Relaxed structures from a DFT study of gaseous OF2; name: oxygen difluoride

They can include metastable forms and fragments. An ion may have rearranged or come apart. Learned potentials proposed many of the starting structures.

The neutral form of OF2 (2 F and 1 O atoms, singlet), relaxed in ωB97X-D3(BJ):
3
pbc="F F F"
O -0.288 0.232 -0.434
F -0.472 0.44 0.922
F 0.759 -0.672 -0.488

The cation of OF2 (2 F and 1 O atoms, charge +1, doublet), relaxed in ωB97X-D3(BJ):
3
pbc="F F F"
O -0.249 0.21 -0.395
F -0.477 0.44 0.865
F 0.726 -0.649 -0.47

The anion of OF2 (2 F and 1 O atoms, charge -1, doublet), relaxed in ωB97X-D3(BJ):
3
pbc="F F F"
O -0.491 0.462 0.013
F -0.092 0.129 1.331
F 0.582 -0.591 -1.344
